Relaxed structures from a DFT study of the L12 Al3Sc(111) / 8.1 B atoms per nm² / L12 Al3Sc(111) junction

They can include metastable forms and reference structures, such as a clean host or a free molecule. Learned potentials proposed many of the starting structures, and made any amorphous part.

The stack (Al96B7Sc32), relaxed in r2SCAN under constraints:
135
Lattice="10.0101 0 0 -5.005 8.669 0 0 0 37" pbc="T T F"
Al 1.668 0 6.5
Sc 6.673 0 6.5
Al -0.834 1.445 6.5
Al 4.171 1.445 6.5
Sc 1.668 2.89 6.5
Al 6.673 2.89 6.5
Al -0.834 4.335 6.5
Al 4.171 4.335 6.5
Sc -3.337 5.779 6.5
Al 1.668 5.779 6.5
Al -0.834 7.224 6.5
Al 4.171 7.224 6.5
Sc 3.337 0 8.859
Al 8.342 0 8.859
Al 0.834 1.445 8.859
Al 5.839 1.445 8.859
Sc -1.668 2.89 8.859
Al 3.337 2.89 8.859
Al 0.834 4.335 8.859
Al 5.839 4.335 8.859
Al -1.668 5.779 8.859
Sc 3.337 5.779 8.859
Al -4.171 7.224 8.859
Al 0.834 7.224 8.859
Sc 0.009 0 11.204
Al 2.507 1.445 11.232
Al 7.487 1.43 11.229
Al 0.009 2.9 11.191
Sc 4.995 2.897 11.241
Al 7.513 4.316 11.225
Al 2.511 4.362 11.249
Al 5.015 5.769 11.202
Al -2.492 7.227 11.233
Al 5.012 0.001 11.277
Sc -0.001 5.773 11.268
Al 2.49 7.231 11.254
Al -0.84 1.515 13.465
Al 4.161 7.078 13.492
Sc 1.629 2.905 13.563
Al 6.592 2.888 13.599
Al -0.859 4.333 13.617
Sc -3.315 5.741 13.566
Al -3.335 8.655 13.624
Sc 6.693 0.037 13.743
Al 4.1 1.426 13.658
Al 4.117 4.354 13.65
Al 1.677 5.805 13.725
Al -0.872 7.279 13.664
Al 3.882 8.602 15.504
Al 0.925 1.408 15.937
Sc 8.201 2.725 15.935
Al 5.496 1.589 16.013
Al 3.134 2.961 15.988
Al 0.744 4.269 15.989
Al 5.745 4.439 15.986
Al -1.669 5.796 15.959
Al -4.077 7.122 15.967
Al 0.591 7.383 16.025
B 7.182 0.217 16.594
Sc 3.136 5.929 16.664
B 2.005 3.88 17.902
B 5.444 5.857 17.903
B 1.779 7.883 17.971
Al 2.267 1.469 18.228
Al -0.155 2.845 18.211
Al 7.379 4.455 18.212
Al -2.618 7.279 18.205
Sc 4.502 8.43 18.25
Al 4.677 0.155 18.281
Al 7.111 1.605 18.313
Sc 4.573 3.374 18.391
Sc 0.179 5.84 18.356
B 2.599 4.992 19.014
B 4.146 5.914 18.995
B 2.573 6.792 19.001
Sc 6.455 0.018 20.545
Sc 1.48 3.075 20.519
Sc 6.337 5.868 20.5
Al 1.402 0.095 20.576
Al 3.917 1.547 20.622
Al 8.937 1.527 20.593
Al 6.406 2.996 20.643
Al -1.071 4.423 20.601
Al -1.089 7.302 20.614
Al 3.906 4.488 20.849
Al 1.471 5.883 20.838
Al 3.915 7.31 20.814
Sc 3.083 0.096 22.986
Al 8.081 0.115 23.025
Al 0.586 1.538 22.956
Al 5.587 1.541 22.982
Al 3.069 2.972 23.03
Sc 8.094 2.985 22.988
Al 0.583 4.407 23.025
Al 5.617 4.448 23.033
Al -1.915 5.875 22.962
Al 0.579 7.347 23.033
Al 5.615 7.316 23.018
Sc 3.088 5.884 23.143
Al 4.753 0.102 25.384
Sc 9.763 0.097 25.363
Al 2.252 1.539 25.382
Al 7.255 1.545 25.381
Al -0.25 2.983 25.381
Sc 4.756 2.99 25.37
Al 2.246 4.418 25.419
Al 7.263 4.433 25.383
Sc -0.247 5.876 25.365
Al 4.773 5.879 25.42
Al -2.747 7.321 25.38
Al 2.245 7.34 25.419
Al 1.42 0.098 27.76
Sc 6.425 0.098 27.76
Al 3.922 1.543 27.76
Al 8.927 1.543 27.76
Sc 1.42 2.988 27.76
Al 6.425 2.988 27.76
Al -1.083 4.432 27.76
Al 3.922 4.432 27.76
Al 1.42 5.877 27.76
Sc 6.425 5.877 27.76
Al -1.083 7.322 27.76
Al 3.922 7.322 27.76
Sc 3.088 0.098 30.119
Al 8.093 0.098 30.119
Al 0.586 1.543 30.119
Al 5.591 1.543 30.119
Al 3.088 2.988 30.119
Sc 8.093 2.988 30.119
Al 0.586 4.432 30.119
Al 5.591 4.432 30.119
Al -1.917 5.877 30.119
Sc 3.088 5.877 30.119
Al 0.586 7.322 30.119
Al 5.591 7.322 30.119

The stack (Al96B7Sc32), relaxed in r2SCAN under constraints:
135
Lattice="10.0101 0 0 -5.005 8.669 0 0 0 37" pbc="T T F"
Al 1.668 0 6.5
Sc 6.673 0 6.5
Al -0.834 1.445 6.5
Al 4.171 1.445 6.5
Sc 1.668 2.89 6.5
Al 6.673 2.89 6.5
Al -0.834 4.335 6.5
Al 4.171 4.335 6.5
Sc -3.337 5.779 6.5
Al 1.668 5.779 6.5
Al -0.834 7.224 6.5
Al 4.171 7.224 6.5
Sc 3.337 0 8.859
Al 8.342 0 8.859
Al 0.834 1.445 8.859
Al 5.839 1.445 8.859
Sc -1.668 2.89 8.859
Al 3.337 2.89 8.859
Al 0.834 4.335 8.859
Al 5.839 4.335 8.859
Al -1.668 5.779 8.859
Sc 3.337 5.779 8.859
Al -4.171 7.224 8.859
Al 0.834 7.224 8.859
Al 4.997 0 11.23
Al 2.497 1.443 11.218
Al 7.499 1.443 11.209
Al -0.006 2.883 11.209
Al -2.5 4.331 11.211
Al 2.51 4.35 11.235
Al 4.993 5.784 11.246
Al -2.505 7.224 11.224
Al 2.502 7.216 11.24
Sc 4.993 8.66 11.241
Sc 4.996 2.898 11.257
Sc 0.006 5.777 11.258
Sc 1.648 2.888 13.544
Sc 6.657 0.033 13.565
Al 9.176 1.405 13.575
Al 6.649 2.889 13.584
Al -0.815 4.326 13.582
Sc -3.295 5.749 13.564
Al -3.281 8.648 13.627
Al 4.118 1.424 13.657
Al 4.142 4.396 13.679
Al 1.714 5.796 13.679
Al 4.173 7.198 13.696
Al -0.845 7.267 13.656
Al 0.783 1.39 15.869
Al 5.706 1.505 15.936
Al 3.278 2.859 15.927
Sc 8.338 2.86 15.884
Al -1.516 5.79 15.911
Al 0.901 4.207 15.968
Al 5.896 4.413 15.961
Al -4.066 7.125 15.956
Al 0.809 7.329 15.965
Al 3.185 8.656 15.961
Sc 3.342 5.788 16.651
B 1.873 0.025 16.963
B 2.212 3.737 17.865
B 5.621 5.706 17.883
B 2.164 7.735 17.89
Al 5.004 0.07 18.158
Al 2.509 1.469 18.247
Al 7.422 1.453 18.191
Al -0.015 2.823 18.207
Al -2.436 4.393 18.167
Al -2.403 7.162 18.164
Sc 4.844 3.264 18.322
Sc 0.413 5.758 18.319
Sc 4.76 8.261 18.327
B 2.817 4.838 19.006
B 4.365 5.747 19.002
B 2.806 6.637 18.997
Sc 1.696 2.959 20.504
Sc 6.57 5.763 20.467
Al -0.848 7.227 20.548
Sc 1.724 8.566 20.484
Al 4.175 1.424 20.565
Al 9.18 1.415 20.561
Al 6.665 2.868 20.574
Al -0.841 4.336 20.561
Al -3.358 8.652 20.605
Al 4.145 4.337 20.818
Al 1.693 5.758 20.813
Al 4.142 7.158 20.819
Al 0.832 1.423 22.941
Al 5.844 1.425 22.935
Sc 8.341 2.875 22.948
Al -1.672 5.765 22.93
Al 3.314 2.85 23
Al 0.822 4.291 23.001
Al 5.862 4.325 23
Al -4.147 7.195 23
Al 0.829 7.235 22.999
Sc -1.665 8.651 22.957
Al 3.318 8.665 22.997
Sc 3.33 5.755 23.118
Al 7.502 1.429 25.348
Sc 5.001 2.87 25.336
Al 7.506 4.318 25.349
Sc -0.003 5.76 25.335
Al -2.505 7.201 25.349
Sc 5 8.649 25.339
Al 2.495 1.422 25.352
Al -0.008 2.866 25.353
Al 2.488 4.298 25.392
Al 5.019 5.759 25.391
Al 2.489 7.222 25.389
Al -0.006 8.654 25.355
Al 4.167 1.426 27.73
Al 9.172 1.426 27.73
Sc 1.664 2.871 27.73
Al 6.669 2.871 27.73
Al -0.838 4.316 27.73
Al 4.167 4.316 27.73
Al 1.664 5.76 27.73
Sc 6.669 5.76 27.73
Al -0.838 7.205 27.73
Al 4.167 7.205 27.73
Al -3.341 8.65 27.73
Sc 1.664 8.65 27.73
Al 0.83 1.426 30.089
Al 5.835 1.426 30.089
Al 3.333 2.871 30.089
Sc 8.338 2.871 30.089
Al 0.83 4.316 30.089
Al 5.835 4.316 30.089
Al -1.672 5.76 30.089
Sc 3.333 5.76 30.089
Al 0.83 7.205 30.089
Al 5.835 7.205 30.089
Sc -1.672 8.65 30.089
Al 3.333 8.65 30.089

The stack (Al96B7Sc32), relaxed in r2SCAN under constraints:
135
Lattice="10.0101 0 0 -5.005 8.669 0 0 0 37" pbc="T T F"
Al 1.668 0 6.5
Sc 6.673 0 6.5
Al -0.834 1.445 6.5
Al 4.171 1.445 6.5
Sc 1.668 2.89 6.5
Al 6.673 2.89 6.5
Al -0.834 4.335 6.5
Al 4.171 4.335 6.5
Sc -3.337 5.779 6.5
Al 1.668 5.779 6.5
Al -0.834 7.224 6.5
Al 4.171 7.224 6.5
Sc 3.337 0 8.859
Al 8.342 0 8.859
Al 0.834 1.445 8.859
Al 5.839 1.445 8.859
Sc -1.668 2.89 8.859
Al 3.337 2.89 8.859
Al 0.834 4.335 8.859
Al 5.839 4.335 8.859
Al -1.668 5.779 8.859
Sc 3.337 5.779 8.859
Al -4.171 7.224 8.859
Al 0.834 7.224 8.859
Al 5.017 0.003 11.249
Al 2.507 1.438 11.228
Al 0 2.88 11.2
Al 7.509 4.324 11.191
Sc 0.015 5.77 11.217
Al 4.979 5.786 11.228
Al -2.507 7.232 11.199
Sc 4.999 8.665 11.249
Al 7.496 1.432 11.261
Sc 4.998 2.889 11.269
Al 2.519 4.354 11.253
Al 2.499 7.235 11.263
Al -0.81 4.341 13.51
Sc 6.672 5.769 13.508
Al -0.866 7.203 13.484
Al 1.697 0 13.615
Al -0.833 1.446 13.582
Sc 1.664 2.882 13.552
Al 6.678 2.902 13.583
Al 1.723 5.78 13.644
Al 4.127 1.424 13.73
Al 4.156 4.387 13.66
Al 4.134 7.203 13.686
Sc 6.633 0 13.767
Al -1.557 5.814 15.795
Al 0.966 1.439 15.934
Sc -1.577 3.028 15.864
Al 0.969 4.333 15.916
Al 5.939 4.589 15.94
Al -4.039 7.304 15.893
Al -0.689 8.231 15.871
Al 8.361 0.194 15.989
Al 5.875 1.753 16.015
Al 3.324 2.985 15.967
B 1.342 8.04 16.507
Sc 3.357 6.022 16.586
B 2.285 4.032 17.834
B 5.732 6.018 17.807
B 2.339 8.064 17.888
Al -2.283 7.446 18.036
Al 2.571 1.603 18.14
Al -2.326 4.614 18.147
Al 5.149 0.395 18.239
Al 7.589 1.737 18.211
Al 0.143 3.037 18.164
Sc 0.552 6.117 18.163
Sc 4.908 3.522 18.32
Sc 4.928 8.548 18.293
B 2.925 5.138 18.945
B 4.492 6.039 18.95
B 2.939 6.928 18.97
Sc 1.845 3.235 20.434
Sc -3.301 6.046 20.413
Sc 6.86 0.19 20.48
Al 1.799 0.258 20.521
Al -0.687 1.705 20.542
Al 6.798 3.167 20.55
Al -0.697 4.618 20.492
Al -0.7 7.478 20.491
Al 4.301 1.732 20.561
Al 1.81 6.039 20.748
Al 4.271 4.641 20.778
Al 4.279 7.448 20.773
Sc 3.469 0.258 22.898
Al 0.966 1.707 22.887
Al 5.97 1.711 22.905
Sc -1.537 3.155 22.913
Al 0.957 4.573 22.943
Al -1.536 6.041 22.877
Al 8.455 0.28 22.964
Al 3.442 3.137 22.958
Al 5.995 4.609 22.951
Al -4.013 7.474 22.951
Al 0.955 7.508 22.95
Sc 3.46 6.045 23.073
Sc 0.13 0.263 25.29
Al 5.131 0.268 25.304
Al 2.63 1.704 25.304
Al 7.634 1.712 25.308
Al 0.127 3.148 25.305
Sc 5.134 3.156 25.294
Al -2.37 4.602 25.303
Al 2.622 4.582 25.345
Sc 0.131 6.041 25.287
Al 5.151 6.043 25.345
Al -2.369 7.486 25.302
Al 2.622 7.505 25.345
Al 1.796 0.263 27.683
Sc 6.801 0.263 27.683
Al -0.707 1.708 27.683
Al 4.298 1.708 27.683
Sc 1.796 3.153 27.683
Al 6.801 3.153 27.683
Al -0.707 4.598 27.683
Al 4.298 4.598 27.683
Sc -3.209 6.043 27.683
Al 1.796 6.043 27.683
Al -0.707 7.488 27.683
Al 4.298 7.488 27.683
Sc 3.464 0.263 30.043
Al 8.469 0.263 30.043
Al 0.962 1.708 30.043
Al 5.967 1.708 30.043
Sc -1.541 3.153 30.043
Al 3.464 3.153 30.043
Al 0.962 4.598 30.043
Al 5.967 4.598 30.043
Al -1.541 6.043 30.043
Sc 3.464 6.043 30.043
Al -4.044 7.488 30.043
Al 0.962 7.488 30.043

The stack (Al96B7Sc32), relaxed in r2SCAN under constraints:
135
Lattice="10.0101 0 0 -5.005 8.669 0 0 0 37" pbc="T T F"
Al 1.668 0 6.5
Sc 6.673 0 6.5
Al -0.834 1.445 6.5
Al 4.171 1.445 6.5
Sc 1.668 2.89 6.5
Al 6.673 2.89 6.5
Al -0.834 4.335 6.5
Al 4.171 4.335 6.5
Sc -3.337 5.779 6.5
Al 1.668 5.779 6.5
Al -0.834 7.224 6.5
Al 4.171 7.224 6.5
Sc 3.337 0 8.859
Al 8.342 0 8.859
Al 0.834 1.445 8.859
Al 5.839 1.445 8.859
Sc -1.668 2.89 8.859
Al 3.337 2.89 8.859
Al 0.834 4.335 8.859
Al 5.839 4.335 8.859
Al -1.668 5.779 8.859
Sc 3.337 5.779 8.859
Al -4.171 7.224 8.859
Al 0.834 7.224 8.859
Al 2.517 1.439 11.205
Al -0.002 2.882 11.208
Sc 4.992 2.901 11.237
Al 7.501 4.33 11.225
Al 2.512 4.352 11.223
Sc 0.005 5.769 11.226
Al 4.988 5.794 11.237
Al -2.491 7.234 11.21
Al 0.025 8.668 11.246
Sc 0.008 -0.001 11.253
Al 7.494 1.425 11.261
Al 2.506 7.228 11.277
Sc 1.691 2.875 13.52
Sc -3.313 5.84 13.546
Al 1.695 0.016 13.612
Al 4.209 1.486 13.579
Al 9.148 1.477 13.608
Al 6.686 2.935 13.624
Al -0.833 4.304 13.56
Al 4.162 4.412 13.626
Al -0.786 7.148 13.585
Al 1.674 5.759 13.663
Al 4.154 7.233 13.679
Sc 1.607 8.592 13.778
B 0.668 6.749 15.539
Sc 3.59 0.025 15.892
Al 0.874 1.485 15.905
Al -1.567 3.023 15.875
Al 3.305 3.034 15.903
Al 0.895 4.373 15.857
Al 5.906 4.493 15.899
Al -1.49 5.813 15.874
Al -4.062 7.29 15.932
Al 8.384 0.255 15.959
Al 5.916 1.732 15.958
Sc 3.271 6.056 16.444
B 1.273 8.069 16.404
B 2.249 4.033 17.78
B 2.32 8.143 17.846
Al 2.538 1.628 18.137
Al 0.105 3.082 18.135
Sc 0.594 6.194 18.119
Al 5.152 0.397 18.217
Al 7.611 1.792 18.175
Al -2.306 4.561 18.163
Al -2.263 7.37 18.199
Sc 4.852 3.459 18.283
Sc 4.967 8.557 18.278
B 2.961 5.157 18.834
B 4.504 6.033 18.851
B 2.985 6.95 18.854
Sc 6.892 0.201 20.435
Sc 1.873 3.238 20.407
Al 1.826 0.255 20.514
Al -0.658 1.704 20.506
Al 4.326 1.735 20.542
Al 6.817 3.164 20.511
Al -0.662 4.625 20.471
Sc -3.266 6.039 20.482
Al -0.651 7.478 20.513
Al 4.299 4.657 20.709
Al 1.859 6.05 20.69
Al 4.309 7.437 20.71
Sc 3.5 0.268 22.896
Al 8.489 0.284 22.922
Al 1.002 1.719 22.866
Al 6.008 1.711 22.879
Al 3.477 3.15 22.922
Sc -1.504 3.163 22.879
Al 0.993 4.582 22.912
Al 6.021 4.609 22.925
Al -1.504 6.047 22.873
Al -3.986 7.487 22.929
Al 0.995 7.513 22.924
Sc 3.498 6.051 23.026
Sc 0.168 0.271 25.265
Al 5.172 0.275 25.281
Al 2.666 1.716 25.28
Al 7.672 1.717 25.278
Al 0.165 3.156 25.275
Sc 5.17 3.162 25.267
Al -2.332 4.605 25.281
Al 2.659 4.59 25.312
Sc 0.167 6.049 25.262
Al 5.186 6.051 25.316
Al -2.332 7.494 25.284
Al 2.659 7.512 25.312
Al 1.837 0.272 27.658
Sc 6.842 0.272 27.658
Al -0.665 1.717 27.658
Al 4.34 1.717 27.658
Sc 1.837 3.161 27.658
Al 6.842 3.161 27.658
Al -0.665 4.606 27.658
Al 4.34 4.606 27.658
Sc -3.168 6.051 27.658
Al 1.837 6.051 27.658
Al -0.665 7.496 27.658
Al 4.34 7.496 27.658
Sc 3.505 0.272 30.017
Al 8.511 0.272 30.017
Al 1.003 1.717 30.017
Al 6.008 1.717 30.017
Sc -1.5 3.161 30.017
Al 3.505 3.161 30.017
Al 1.003 4.606 30.017
Al 6.008 4.606 30.017
Al -1.5 6.051 30.017
Sc 3.505 6.051 30.017
Al -4.002 7.496 30.017
Al 1.003 7.496 30.017

The stack (Al96B7Sc32), relaxed in r2SCAN under constraints:
135
Lattice="10.0101 0 0 -5.005 8.669 0 0 0 37" pbc="T T F"
Al 1.668 0 6.5
Sc 6.673 0 6.5
Al -0.834 1.445 6.5
Al 4.171 1.445 6.5
Sc 1.668 2.89 6.5
Al 6.673 2.89 6.5
Al -0.834 4.335 6.5
Al 4.171 4.335 6.5
Sc -3.337 5.779 6.5
Al 1.668 5.779 6.5
Al -0.834 7.224 6.5
Al 4.171 7.224 6.5
Sc 3.337 0 8.859
Al 8.342 0 8.859
Al 0.834 1.445 8.859
Al 5.839 1.445 8.859
Sc -1.668 2.89 8.859
Al 3.337 2.89 8.859
Al 0.834 4.335 8.859
Al 5.839 4.335 8.859
Al -1.668 5.779 8.859
Sc 3.337 5.779 8.859
Al -4.171 7.224 8.859
Al 0.834 7.224 8.859
Al 5.02 0.002 11.223
Al 2.509 1.439 11.205
Al -0.007 2.877 11.215
Sc 4.997 2.899 11.235
Al 7.506 4.326 11.214
Al 2.512 4.36 11.248
Sc 0.008 5.77 11.246
Al 4.986 5.785 11.238
Al -2.49 7.233 11.21
Al 7.498 1.432 11.261
Al 2.505 7.224 11.264
Sc 5.006 8.657 11.257
Sc 1.682 2.852 13.532
Sc -3.314 5.816 13.536
Al -0.837 7.215 13.534
Al 1.68 0.006 13.582
Al 4.181 1.472 13.559
Al 9.134 1.451 13.621
Al 6.685 2.909 13.604
Al -0.839 4.291 13.594
Al 4.162 4.39 13.647
Al 1.702 5.75 13.67
Al 4.12 7.19 13.695
Sc 1.595 8.631 13.72
Sc 3.507 0.024 15.878
Al 0.803 1.428 15.917
Al 5.842 1.715 15.948
Al -1.667 2.963 15.925
Al 3.243 2.966 15.927
Al 0.834 4.251 15.913
Al 5.928 4.501 15.94
Al -1.516 5.757 15.882
Al -4.071 7.209 15.928
Al 8.292 0.165 15.954
B 1.169 8.132 16.39
Sc 3.311 5.943 16.552
B 2.182 3.95 17.802
B 5.643 5.898 17.821
B 2.211 7.992 17.797
Al 2.445 1.535 18.142
Al 0.008 2.955 18.133
Al -2.429 4.489 18.143
Al -2.392 7.27 18.135
Al 5.055 0.311 18.195
Al 7.49 1.679 18.175
Sc 0.473 6.072 18.157
Sc 4.755 3.42 18.302
Sc 4.861 8.428 18.281
B 2.805 5.064 18.913
B 4.372 5.943 18.926
B 2.821 6.859 18.903
Sc 1.728 3.145 20.412
Sc -3.431 5.95 20.429
Sc 6.738 0.107 20.451
Al 1.681 0.162 20.52
Al -0.805 1.61 20.509
Al 4.185 1.641 20.546
Al 6.678 3.074 20.52
Al -0.811 4.535 20.469
Al -0.808 7.386 20.502
Al 1.696 5.958 20.723
Al 4.152 7.362 20.748
Al 4.142 4.555 20.759
Sc 3.35 0.175 22.896
Al 8.335 0.197 22.939
Al 0.846 1.622 22.869
Al 5.851 1.626 22.885
Sc -1.655 3.07 22.879
Al 3.323 3.052 22.939
Al 0.838 4.488 22.923
Al 5.873 4.523 22.936
Al -1.653 5.955 22.863
Al -4.136 7.392 22.937
Al 0.838 7.425 22.933
Sc 3.339 5.961 23.05
Sc 0.011 0.177 25.272
Al 5.013 0.184 25.289
Al 2.509 1.621 25.288
Al 7.516 1.628 25.286
Al 0.006 3.064 25.284
Sc 5.014 3.071 25.275
Al -2.488 4.514 25.284
Al 2.502 4.498 25.326
Sc 0.012 5.957 25.269
Al 5.03 5.958 25.326
Al -2.489 7.4 25.287
Al 2.502 7.421 25.325
Al 1.677 0.179 27.665
Sc 6.682 0.179 27.665
Al -0.826 1.624 27.665
Al 4.179 1.624 27.665
Sc 1.677 3.069 27.665
Al 6.682 3.069 27.665
Al -0.826 4.513 27.665
Al 4.179 4.513 27.665
Sc -3.328 5.958 27.665
Al 1.677 5.958 27.665
Al -0.826 7.403 27.665
Al 4.179 7.403 27.665
Sc 3.345 0.179 30.024
Al 8.35 0.179 30.024
Al 0.843 1.624 30.024
Al 5.848 1.624 30.024
Sc -1.66 3.069 30.024
Al 3.345 3.069 30.024
Al 0.843 4.513 30.024
Al 5.848 4.513 30.024
Al -1.66 5.958 30.024
Sc 3.345 5.958 30.024
Al -4.162 7.403 30.024
Al 0.843 7.403 30.024

The stack (Al87B7Sc29), relaxed in r2SCAN under constraints:
123
Lattice="10.0101 0 0 -5.005 8.669 0 0 0 37" pbc="T T F"
Al 1.668 0 6.5
Sc 6.673 0 6.5
Al -0.834 1.445 6.5
Al 4.171 1.445 6.5
Sc 1.668 2.89 6.5
Al 6.673 2.89 6.5
Al -0.834 4.335 6.5
Al 4.171 4.335 6.5
Sc -3.337 5.779 6.5
Al 1.668 5.779 6.5
Al -0.834 7.224 6.5
Al 4.171 7.224 6.5
Sc 3.337 0 8.859
Al 8.342 0 8.859
Al 0.834 1.445 8.859
Al 5.839 1.445 8.859
Sc -1.668 2.89 8.859
Al 3.337 2.89 8.859
Al 0.834 4.335 8.859
Al 5.839 4.335 8.859
Al -1.668 5.779 8.859
Sc 3.337 5.779 8.859
Al -4.171 7.224 8.859
Al 0.834 7.224 8.859
Al 4.989 0.024 11.217
Al 7.536 1.446 11.212
Sc 5.043 2.888 11.234
Al -2.478 4.332 11.21
Sc -0.022 5.818 11.219
Al 4.991 5.756 11.213
Al -2.515 7.249 11.216
Al 2.492 7.202 11.211
Sc 4.988 8.633 11.244
Al 2.481 1.484 11.312
Al 0.05 2.89 11.292
Al 2.479 4.292 11.291
Sc 6.662 5.771 13.53
Sc 1.686 8.666 13.529
Al 1.604 0.002 13.642
Al -0.774 1.368 13.622
Al 4.21 1.509 13.635
Al 6.79 2.879 13.58
Al 4.211 4.242 13.617
Al -0.791 4.423 13.591
Al 1.574 5.785 13.594
Al 4.117 7.12 13.596
Al -0.904 7.34 13.584
Sc 1.672 2.902 14.28
B 0.562 0.921 15.525
B 3.958 2.872 15.544
B 0.503 4.901 15.489
Al 5.913 1.471 15.839
Al 5.878 4.249 15.844
Al -1.675 5.87 15.809
Al 0.76 7.246 15.812
Sc -1.274 2.912 15.939
Sc 3.128 5.425 15.945
Al 5.749 7.2 15.892
Al 3.417 8.588 15.901
Sc 3.098 0.432 16.091
B 1.165 2.058 16.636
B 1.123 3.841 16.624
B 2.691 2.921 16.667
Al 0.489 0.363 17.947
Sc 4.787 2.788 18.092
Sc 0.019 5.691 18.074
Al 7.639 1.325 18.191
B 2.241 1.998 18.154
Al 7.466 4.256 18.175
Al 4.982 5.734 18.202
Al -2.583 7.132 18.206
Al 2.564 7.215 18.189
Al 0.041 8.598 18.19
Al 0.017 2.913 18.415
Al 2.465 4.331 18.42
Al 9.204 1.281 20.507
Al 4.16 1.351 20.533
Al 6.673 2.789 20.501
Al -0.854 7.137 20.522
Al 4.17 7.148 20.491
Al -3.393 8.551 20.512
Sc 1.7 2.778 20.598
Al 4.189 4.235 20.591
Al -0.83 4.28 20.588
Al 1.634 5.719 20.599
Sc 6.671 5.658 20.566
Sc 1.639 8.59 20.561
Al 0.816 1.351 22.938
Al 5.824 1.37 22.91
Al 3.333 2.802 22.949
Sc 8.331 2.806 22.903
Al 5.826 4.244 22.928
Al 0.82 4.251 22.935
Al -1.68 5.702 22.93
Sc 3.321 5.685 22.922
Al 0.817 7.139 22.932
Al 5.819 7.142 22.906
Sc -1.68 8.592 22.885
Al 3.324 8.579 22.918
Al 2.491 1.359 25.294
Al 7.496 1.359 25.294
Al -0.012 2.803 25.294
Sc 4.993 2.803 25.294
Al 2.491 4.248 25.294
Al 7.496 4.248 25.294
Sc -0.012 5.693 25.294
Al 4.993 5.693 25.294
Al -2.514 7.138 25.294
Al 2.491 7.138 25.294
Al -0.012 8.583 25.294
Sc 4.993 8.583 25.294
Al 4.159 1.359 27.653
Al 9.164 1.359 27.653
Sc 1.656 2.803 27.653
Al 6.662 2.803 27.653
Al -0.846 4.248 27.653
Al 4.159 4.248 27.653
Al 1.657 5.693 27.653
Sc 6.662 5.693 27.653
Al -0.846 7.138 27.653
Al 4.159 7.138 27.653
Al -3.349 8.583 27.653
Sc 1.656 8.583 27.653

The stack (Al96B7Sc32), relaxed in r2SCAN under constraints:
135
Lattice="10.0101 0 0 -5.005 8.669 0 0 0 37" pbc="T T F"
Al 1.668 0 6.5
Sc 6.673 0 6.5
Al -0.834 1.445 6.5
Al 4.171 1.445 6.5
Sc 1.668 2.89 6.5
Al 6.673 2.89 6.5
Al -0.834 4.335 6.5
Al 4.171 4.335 6.5
Sc -3.337 5.779 6.5
Al 1.668 5.779 6.5
Al -0.834 7.224 6.5
Al 4.171 7.224 6.5
Sc 3.337 0 8.859
Al 8.342 0 8.859
Al 0.834 1.445 8.859
Al 5.839 1.445 8.859
Sc -1.668 2.89 8.859
Al 3.337 2.89 8.859
Al 0.834 4.335 8.859
Al 5.839 4.335 8.859
Al -1.668 5.779 8.859
Sc 3.337 5.779 8.859
Al -4.171 7.224 8.859
Al 0.834 7.224 8.859
Al 5 0 11.222
Al 2.501 1.444 11.235
Al 7.506 1.448 11.201
Al 0 2.89 11.215
Al -2.502 4.337 11.215
Al 2.509 4.339 11.244
Sc 0.008 5.781 11.247
Al 4.992 5.778 11.244
Al -2.505 7.221 11.227
Al 2.509 7.213 11.225
Sc 5.002 8.664 11.239
Sc 4.998 2.894 11.256
Sc 6.688 0.036 13.528
Al 9.178 1.432 13.562
Sc 1.632 2.877 13.583
Al 6.644 2.89 13.578
Al -0.821 4.368 13.585
Sc -3.315 5.749 13.578
Al 1.73 5.788 13.644
Al 4.168 7.18 13.643
Al -0.844 7.276 13.632
Al -3.298 8.648 13.636
Al 4.132 1.413 13.664
Al 4.126 4.359 13.684
Al 8.291 0.001 15.889
Al 0.767 1.327 15.917
Sc 8.309 2.929 15.85
Al -1.603 5.9 15.945
Al -4.13 7.178 15.933
Al 0.84 7.313 15.853
Al 5.722 1.444 15.969
Al 3.195 2.767 15.998
Al 0.842 4.287 15.978
Al 5.846 4.407 15.993
Sc 3.314 5.742 16.615
B 0.965 8.626 17.604
B 2.332 7.738 17.744
B 2.075 3.845 17.905
B 5.537 5.787 17.906
Al 7.416 1.562 18.128
Al 2.138 1.524 18.185
Al -0.117 2.939 18.179
Al -2.545 4.425 18.197
Al -2.644 7.159 18.192
Sc 0.355 6.008 18.293
Sc 4.711 8.336 18.315
Sc 4.639 3.3 18.399
Al 4.232 0.198 18.497
B 2.717 4.925 19.011
B 4.274 5.792 19.029
B 2.754 6.7 18.984
Sc 1.504 8.656 20.291
Sc 1.527 3.062 20.52
Sc 6.407 5.805 20.528
Al 1.497 0.056 20.603
Al 9.011 1.49 20.562
Al 6.525 2.932 20.573
Al -0.988 4.423 20.554
Al 3.991 1.589 20.715
Al -1.028 7.239 20.657
Al 1.562 5.865 20.808
Al 3.99 7.266 20.823
Al 3.984 4.428 20.859
Al 0.644 1.506 22.947
Sc 3.141 0.065 23.007
Al 8.131 0.085 22.984
Al 5.674 1.499 22.951
Al 3.123 2.946 23.045
Sc 8.174 2.963 22.962
Al 0.648 4.39 23.005
Al 5.691 4.398 23.021
Al -1.848 5.844 22.963
Al 0.657 7.334 22.991
Al 5.677 7.283 23.021
Sc 3.159 5.844 23.135
Sc -0.177 5.849 25.348
Al 4.827 0.074 25.369
Sc 9.828 0.069 25.354
Al 2.318 1.51 25.379
Al 7.327 1.516 25.363
Al -0.18 2.954 25.364
Sc 4.827 2.959 25.359
Al 2.312 4.394 25.413
Al 7.334 4.398 25.374
Al 4.843 5.849 25.407
Al -2.68 7.29 25.377
Al 2.313 7.313 25.4
Al 1.488 0.069 27.748
Sc 6.493 0.069 27.748
Al 3.99 1.514 27.748
Al 8.995 1.514 27.748
Sc 1.488 2.959 27.748
Al 6.493 2.959 27.748
Al -1.015 4.404 27.748
Al 3.99 4.404 27.748
Al 1.488 5.849 27.748
Sc 6.493 5.849 27.748
Al -1.015 7.293 27.748
Al 3.99 7.293 27.748
Sc 3.156 0.069 30.107
Al 8.161 0.069 30.107
Al 0.653 1.514 30.107
Al 5.658 1.514 30.107
Al 3.156 2.959 30.107
Sc 8.161 2.959 30.107
Al 0.653 4.404 30.107
Al 5.658 4.404 30.107
Al -1.849 5.849 30.107
Sc 3.156 5.849 30.107
Al 0.653 7.293 30.107
Al 5.658 7.293 30.107
